Relaxed structures: Zn0.4375Cd0.5625Se/Zn0.125Cd0.25Mg0.625S0.625Se0.375 on InP(001)

Each layer is strained to the substrate's lattice, and an alloy is one quasirandom cell.

Bulk Zn0.125Cd0.25Mg0.625S0.625Se0.375, strained in its (001) plane (4 Cd, 10 Mg, 10 S, 6 Se and 2 Zn atoms), relaxed in r2SCAN+rVV10:
32
Lattice="8.3226 0 0 0 8.3226 0 0 0 11.1882" pbc="T T T"
Mg 0.066 0.063 0.635
Zn 0.08 4.108 0.615
Cd 4.111 4.168 0.59
Cd 4.099 8.299 0.573
S 1.985 4.139 2.029
Se 6.347 4.185 1.992
Se 6.276 8.294 2.033
S 2.038 0.014 2.078
Mg 2.113 2.081 3.444
Mg 2.027 6.232 3.373
Mg 6.256 6.235 3.501
Cd 6.212 2.092 3.576
S 4.076 2.025 4.942
Se 4.116 6.296 4.872
Se 0.081 2.088 5.028
Se 0.017 6.253 4.957
Mg 4.163 0.05 6.408
Cd 4.167 4.13 6.379
Mg 8.32 4.197 6.456
Mg 8.321 8.31 6.47
S 2.091 0.013 7.76
S 2.042 4.144 7.784
S 6.277 4.198 7.827
S 6.235 8.282 7.805
Mg 2.132 6.235 9.025
Mg 2.041 2.082 9.091
Mg 6.26 2.082 9.144
Zn 6.224 6.231 9.057
S 4.132 2.077 10.34
S 4.218 6.231 10.289
Se 8.299 6.19 10.444
S 0.018 2.137 10.493

A superlattice of the two layers (21 Cd, 14 Mg, 13 S, 35 Se and 13 Zn atoms), relaxed in r2SCAN:
96
Lattice="8.3226 0 0 0 8.3226 0 0 0 34.6052" pbc="T T T"
Cd 4.085 0.044 0.635
Zn 0.035 0.019 0.732
Cd 4.077 4.1 0.743
Zn 0.03 4.142 0.779
Se 6.306 0.008 2.053
Se 6.321 4.151 2.131
Se 1.979 0.095 2.22
Se 1.947 4.055 2.299
Zn 2.003 2.043 3.702
Cd 6.277 2.048 3.712
Cd 2.032 6.265 3.732
Cd 6.285 6.272 3.685
Se 4.024 2.071 5.085
Se 0.102 1.955 5.24
Se 4.172 6.236 5.24
Se 8.303 6.358 5.371
Cd 0.027 4.116 6.735
Zn 0.03 0.035 6.772
Cd 4.107 0.046 6.772
Cd 4.097 4.1 6.765
Se 6.35 0.122 8.17
Se 1.95 0 8.299
Se 6.241 4.048 8.283
Se 2.045 4.162 8.409
Zn 2.023 2.051 9.679
Zn 6.309 2.052 9.669
Zn 2.015 6.272 9.686
Cd 6.308 6.279 9.68
Se 4.167 2.027 10.897
Se 4.046 6.278 11.03
Se 0 2.066 11.108
Se 0.119 6.257 11.239
Zn 0.029 0.043 12.542
Zn 0.03 4.12 12.493
Cd 4.125 4.107 12.496
Cd 4.126 0.042 12.616
Se 6.358 4.161 13.899
Se 6.378 0 13.978
Se 1.96 4.028 13.999
Se 1.936 0.135 14.077
Zn 1.997 2.115 15.524
Cd 1.996 6.213 15.455
Cd 6.372 6.208 15.549
Cd 6.337 2.114 15.551
Se 4.044 2.088 16.864
Se 4.15 6.232 16.947
Se 0.138 2.162 17.12
Se 0.066 6.168 17.237
Cd 4.067 0.022 18.496
Cd 4.076 4.135 18.519
Mg 0.118 0.036 18.557
Zn 0.125 4.13 18.603
Se 6.341 4.167 19.893
Se 6.288 8.299 19.901
S 2.043 0.027 20.04
S 2.003 4.131 20.02
Mg 2.051 6.241 21.3
Mg 2.11 2.076 21.397
Mg 6.27 6.237 21.374
Cd 6.227 2.073 21.481
S 4.091 2.013 22.843
Se 0.017 6.247 22.842
Se 4.145 6.302 22.759
Se 0.075 2.079 22.95
Cd 4.172 4.13 24.249
Mg 4.17 0.039 24.29
Mg 8.317 4.199 24.342
Mg 8.321 8.289 24.357
S 2.098 0.018 25.617
S 2.046 4.153 25.646
S 6.276 4.21 25.689
S 6.234 8.292 25.661
Mg 2.065 2.088 26.932
Mg 2.136 6.245 26.864
Zn 6.214 6.249 26.898
Mg 6.269 2.092 26.97
S 4.215 6.248 28.127
S 4.152 2.078 28.183
Se 8.297 6.207 28.245
S 0.023 2.135 28.294
Mg 0.055 0.066 29.612
Zn 0.068 4.12 29.573
Cd 4.126 4.182 29.605
Cd 4.121 8.305 29.616
S 1.958 4.156 30.976
Se 6.376 4.21 30.981
S 2.012 0.009 31.055
Se 6.309 8.272 31.064
Mg 2.068 2.103 32.349
Mg 1.989 6.223 32.32
Cd 6.241 2.11 32.548
Mg 6.318 6.216 32.54
Se 4.093 6.195 33.748
S 4.037 2.111 33.769
Se 0.102 2.095 34.01
Se 0.07 6.228 34.032
